Relaxed structures: F-43m InP(100) on Cmcm DyCl3(001)

4 cells of InP(100) on 3 of DyCl3(001), with [01-1] along [310]; the film is strained by +0.2% and −3.8% in the plane and +2.1% along its normal. The learned potential PET-MAD placed the film on the substrate, for up to three pairs of terminations. DFT then relaxed up to 6 Å on each side of the interface, with the rest of the substrate held and the rest of the film rigid, and the same atoms of each slab alone.

The interface (45 Cl, 15 Dy, 32 In and 32 P atoms), relaxed in r2SCAN+rVV10:
124
Lattice="5.6654 5.8993 0 -5.6654 5.8993 0 0 0 60.48" pbc="T T F"
Cl -1.891 3.868 7.785
Cl 1.886 3.868 7.785
Cl -0.002 9.767 7.785
Cl -3.779 6.902 9.325
Cl -0.002 6.902 9.325
Cl 3.775 6.902 9.325
Dy -0.004 2.907 9.46
Dy -1.892 8.806 9.46
Dy 1.885 8.806 9.46
Cl -1.89 4.179 11.002
Cl 1.886 4.179 11.002
Cl -0.002 10.078 11.002
Cl 0.001 1.736 12.118
Cl -1.887 7.636 12.118
Cl 1.89 7.636 12.118
Dy -1.889 3.03 13.685
Dy 1.889 3.03 13.685
Cl -3.777 4.886 13.685
Cl 0 4.886 13.685
Cl 3.777 4.886 13.685
Dy 0 8.929 13.685
Cl 0 1.742 15.237
Cl -1.889 7.641 15.237
Cl 1.889 7.641 15.237
Cl -1.888 4.157 16.365
Cl 1.888 4.157 16.365
Cl 0 10.056 16.365
Dy 0 2.869 17.917
Cl -3.777 6.913 17.917
Cl 0 6.913 17.917
Cl 3.777 6.913 17.917
Dy -1.888 8.768 17.917
Dy 1.888 8.768 17.917
Cl -1.888 4.157 19.469
Cl 1.888 4.157 19.469
Cl 0 10.056 19.469
Cl 0 1.742 20.596
Cl -1.889 7.641 20.596
Cl 1.889 7.641 20.596
Dy -1.889 3.03 22.148
Dy 1.889 3.03 22.148
Cl -3.777 4.886 22.148
Cl 0 4.886 22.148
Cl 3.777 4.886 22.148
Dy 0 8.929 22.148
Cl 0 1.728 23.708
Cl -1.887 7.633 23.716
Cl 1.888 7.637 23.714
Cl -1.87 4.182 24.771
Cl 1.883 4.171 24.802
Cl -0.012 10.074 24.769
Dy -0.013 2.884 26.34
Dy -1.891 8.806 26.346
Dy 1.904 8.848 26.322
Cl -3.768 6.898 26.485
Cl 3.755 6.909 26.49
Cl 0.015 6.95 26.554
Cl 0.019 9.944 27.914
Cl -1.892 3.94 27.95
Cl 1.872 3.885 27.984
In 0.726 4.029 31
In 0.676 9.903 30.99
P -0.934 2.301 31.25
P -3.304 5.705 31.24
P 2.377 5.753 31.293
P -0.988 8.189 31.283
In 0.716 1.055 32.836
In -2.132 4.003 32.85
In 3.532 4.017 32.886
In 0.689 6.965 32.865
P 2.104 2.536 34.378
P -0.714 5.473 34.375
P 4.969 5.491 34.376
P 2.109 8.443 34.375
In 0.702 4.011 35.881
In -2.131 6.961 35.881
In 3.534 6.961 35.881
In 0.702 9.911 35.881
P -0.715 2.537 37.384
P -3.547 5.486 37.384
P 2.118 5.486 37.384
P -0.715 8.436 37.384
In 0.702 1.062 38.886
In -2.131 4.011 38.886
In 3.534 4.011 38.886
In 0.702 6.961 38.886
P 2.118 2.537 40.388
P -0.715 5.486 40.388
P 4.951 5.486 40.388
P 2.118 8.436 40.388
In 0.702 4.011 41.891
In -2.131 6.961 41.891
In 3.534 6.961 41.891
In 0.702 9.911 41.891
P -0.715 2.537 43.393
P -3.547 5.486 43.393
P 2.118 5.486 43.393
P -0.715 8.436 43.393
In 0.702 1.062 44.896
In -2.131 4.011 44.896
In 3.534 4.011 44.896
In 0.702 6.961 44.896
P 2.118 2.537 46.398
P -0.715 5.486 46.398
P 4.951 5.486 46.398
P 2.118 8.436 46.398
In 0.702 4.011 47.901
In -2.131 6.961 47.901
In 3.534 6.961 47.901
In 0.702 9.911 47.901
P -0.73 2.538 49.394
P -3.531 5.484 49.396
P 2.135 5.484 49.396
P -0.73 8.437 49.394
In 0.7 1.062 50.891
In -2.127 4.013 50.935
In 3.538 4.013 50.935
In 0.7 6.961 50.891
P 1.871 2.76 52.496
P -0.461 5.265 52.498
P 1.871 8.66 52.496
P -0.461 11.164 52.498
In -2.132 6.957 52.74
In 3.533 6.957 52.74

The strained slab of F-43m InP(100) alone (32 In and 32 P atoms), relaxed in r2SCAN+rVV10:
64
Lattice="5.6654 5.8993 0 -5.6654 5.8993 0 0 0 35.84" pbc="T T F"
In 0.699 4.003 7.025
In 0.699 9.902 7.026
P -0.971 2.3 7.299
P -3.297 5.706 7.301
P 2.369 5.706 7.3
P -0.971 8.199 7.3
In 0.697 1.053 8.871
In -2.134 4.002 8.912
In 3.53 4.003 8.912
In 0.698 6.952 8.871
P 2.103 2.523 10.409
P -0.706 5.479 10.409
P 4.959 5.479 10.409
P 2.103 8.422 10.409
In 0.698 4.001 11.911
In -2.134 6.95 11.911
In 3.531 6.95 11.911
In 0.698 9.9 11.911
P -0.718 2.526 13.414
P -3.551 5.476 13.414
P 2.115 5.476 13.414
P -0.718 8.425 13.414
In 0.698 1.051 14.916
In -2.134 4.001 14.916
In 3.531 4.001 14.916
In 0.698 6.95 14.916
P 2.115 2.526 16.419
P -0.718 5.476 16.419
P 4.947 5.476 16.419
P 2.115 8.425 16.419
In 0.698 4.001 17.921
In -2.134 6.95 17.921
In 3.531 6.95 17.921
In 0.698 9.9 17.921
P -0.718 2.526 19.424
P -3.551 5.476 19.424
P 2.115 5.476 19.424
P -0.718 8.425 19.424
In 0.698 1.051 20.926
In -2.134 4.001 20.926
In 3.531 4.001 20.926
In 0.698 6.95 20.926
P 2.115 2.526 22.428
P -0.718 5.476 22.428
P 4.947 5.476 22.428
P 2.115 8.425 22.428
In 0.698 4.001 23.931
In -2.134 6.95 23.931
In 3.531 6.95 23.931
In 0.698 9.9 23.931
P -0.733 2.527 25.425
P -3.534 5.474 25.426
P 2.131 5.474 25.426
P -0.733 8.426 25.425
In 0.697 1.051 26.921
In 0.697 6.95 26.921
In -2.131 4.002 26.966
In 3.535 4.002 26.966
P 1.868 2.75 28.527
P -0.465 5.254 28.528
P 1.868 8.649 28.527
P -0.465 11.153 28.528
In -2.136 6.946 28.771
In 3.53 6.946 28.771

The interface (45 Cl, 15 Dy, 32 In and 32 P atoms), relaxed in r2SCAN+rVV10:
124
Lattice="5.6654 5.8993 0 -5.6654 5.8993 0 0 0 60.48" pbc="T T F"
Cl -1.891 3.868 7.434
Cl 1.886 3.868 7.434
Cl -0.002 9.767 7.434
Cl -3.779 6.902 8.973
Cl -0.002 6.902 8.973
Cl 3.775 6.902 8.973
Dy -0.004 2.907 9.108
Dy -1.892 8.806 9.108
Dy 1.885 8.806 9.108
Cl -1.89 4.179 10.651
Cl 1.886 4.179 10.651
Cl -0.002 10.078 10.651
Cl 0.001 1.736 11.766
Cl -1.887 7.636 11.766
Cl 1.89 7.636 11.766
Dy -1.889 3.03 13.334
Dy 1.889 3.03 13.334
Cl -3.777 4.886 13.334
Cl 0 4.886 13.334
Cl 3.777 4.886 13.334
Dy 0 8.929 13.334
Cl 0 1.742 14.886
Cl -1.889 7.641 14.886
Cl 1.889 7.641 14.886
Cl -1.888 4.157 16.013
Cl 1.888 4.157 16.013
Cl 0 10.056 16.013
Dy 0 2.869 17.565
Cl -3.777 6.913 17.565
Cl 0 6.913 17.565
Cl 3.777 6.913 17.565
Dy -1.888 8.768 17.565
Dy 1.888 8.768 17.565
Cl -1.888 4.157 19.118
Cl 1.888 4.157 19.118
Cl 0 10.056 19.118
Cl 0 1.742 20.245
Cl -1.889 7.641 20.245
Cl 1.889 7.641 20.245
Dy -1.889 3.03 21.797
Dy 1.889 3.03 21.797
Cl -3.777 4.886 21.797
Cl 0 4.886 21.797
Cl 3.777 4.886 21.797
Dy 0 8.929 21.797
Cl -1.896 7.649 23.296
Cl 0.004 1.728 23.352
Cl 1.895 7.635 23.355
Cl 1.809 4.176 24.465
Cl 0.092 10.069 24.529
Cl -1.877 4.047 24.664
Dy -1.9 8.835 25.811
Cl -0.161 6.883 25.912
Cl -3.654 6.848 25.956
Dy 0.053 2.753 26.139
Cl 3.82 6.79 26.101
Dy 1.876 8.609 26.21
Cl 2.078 3.858 27.634
Cl -0.206 9.861 27.731
Cl -1.829 3.966 27.891
P 1.433 7.001 28.578
P 0.275 1.324 28.838
In 3.52 6.756 29.79
In -3.509 6.299 30.247
In 0.29 8.483 30.151
In 0.278 3.266 30.454
P 1.665 4.966 31.59
P -1.664 7.517 31.555
P 1.097 10.415 31.664
P -1.432 2.01 31.904
In -0.112 6.061 33.115
In -0.197 0.244 33.213
In 2.654 3.211 33.156
In -3.07 3.258 33.276
P 1.257 1.708 34.702
P -1.576 4.658 34.702
P 4.09 4.658 34.702
P 1.257 7.607 34.702
In -0.159 3.183 36.205
In -2.992 6.133 36.205
In 2.673 6.133 36.205
In -0.159 9.082 36.205
P -1.576 1.708 37.707
P -4.408 4.658 37.707
P 1.257 4.658 37.707
P -1.576 7.607 37.707
In -0.159 0.233 39.21
In -2.992 3.183 39.21
In 2.673 3.183 39.21
In -0.159 6.133 39.21
P 1.257 1.708 40.712
P -1.576 4.658 40.712
P 4.09 4.658 40.712
P 1.257 7.607 40.712
In -0.159 3.183 42.215
In -2.992 6.133 42.215
In 2.673 6.133 42.215
In -0.159 9.082 42.215
P -1.576 1.708 43.717
P -4.408 4.658 43.717
P 1.257 4.658 43.717
P -1.576 7.607 43.717
In -0.159 0.233 45.219
In -2.992 3.183 45.219
In 2.673 3.183 45.219
In -0.159 6.133 45.219
P 1.257 1.708 46.722
P -1.576 4.658 46.722
P 4.09 4.658 46.722
P 1.257 7.607 46.722
In -0.15 3.163 48.223
In -3 6.154 48.227
In 2.666 6.154 48.227
In -0.15 9.062 48.223
P -4.407 4.655 49.727
P 1.258 4.655 49.727
P -1.575 1.712 49.769
P -1.575 7.611 49.769
In -2.671 3.513 51.201
In 2.994 3.513 51.201
In -0.469 5.809 51.188
In 5.197 5.809 51.188
P -1.59 4.694 53.033
P 4.075 4.694 53.033

The strained slab of F-43m InP(100) alone (32 In and 32 P atoms), relaxed in r2SCAN+rVV10:
64
Lattice="5.6654 5.8993 0 -5.6654 5.8993 0 0 0 38.4" pbc="T T F"
P 1.587 7.643 6.794
P 0.508 1.553 7.258
In 3.645 7.122 7.981
In 0.352 8.314 8.777
In -3.618 6.311 8.9
In 0.341 3.233 9.153
P -1.658 7.457 10.145
P 1.682 5.011 10.169
P 1.073 10.349 10.254
P -1.467 1.901 10.375
In 2.673 3.206 11.711
In -0.1 6.023 11.71
In -0.196 0.207 11.771
In -3.026 3.209 11.818
P 1.266 1.681 13.264
P -1.567 4.631 13.264
P 4.098 4.631 13.264
P 1.266 7.581 13.264
In -0.151 3.156 14.767
In -2.983 6.106 14.767
In 2.682 6.106 14.767
In -0.15 9.055 14.767
P -1.567 1.681 16.269
P -4.4 4.631 16.269
P 1.266 4.631 16.269
P -1.567 7.581 16.269
In -0.15 0.206 17.772
In -2.983 3.156 17.772
In 2.682 3.156 17.772
In -0.15 6.106 17.772
P 1.266 1.681 19.274
P -1.567 4.631 19.274
P 4.098 4.631 19.274
P 1.266 7.581 19.274
In -0.151 3.156 20.776
In -2.983 6.106 20.776
In 2.682 6.106 20.776
In -0.15 9.055 20.776
P -1.567 1.681 22.279
P -4.4 4.631 22.279
P 1.266 4.631 22.279
P -1.567 7.581 22.279
In -0.15 0.206 23.781
In -2.983 3.156 23.781
In 2.682 3.156 23.781
In -0.15 6.106 23.781
P 1.266 1.681 25.284
P -1.567 4.631 25.284
P 4.098 4.631 25.284
P 1.266 7.581 25.284
In -0.141 3.136 26.785
In -2.991 6.127 26.789
In 2.675 6.127 26.789
In -0.141 9.035 26.785
P -1.567 1.685 28.331
P -4.399 4.628 28.289
P 1.267 4.628 28.289
P -1.566 7.585 28.331
In -2.663 3.486 29.763
In 3.003 3.486 29.763
In -0.46 5.782 29.75
In 5.205 5.782 29.75
P -1.582 4.667 31.595
P 4.084 4.667 31.595
